Relaxed surfaces of N3Hf4Tl2 (P-3m1)

Miller indices refer to the conventional cell with roughly a = 3.2 Å, c = 15.6 Å. A slab's termination, or an adsorbate's site, needn't be the most stable one. Unless it was free, the lattice is the bulk crystal's, which may come from another functional.

A (0001) slab (4 Hf, 3 N and 2 Tl atoms), relaxed in r2SCAN:
9
Lattice="3.228 0 0 -1.614 2.7956 0 0 0 27.8879" pbc="T T F"
Tl 1.614 0.932 7.427
Hf 0 0 10.093
N 0 1.864 11.373
Hf 1.614 0.932 12.598
N 0 0 13.944
Hf 0 1.864 15.289
N 1.614 0.932 16.515
Hf 0 0 17.795
Tl 0 1.864 20.461
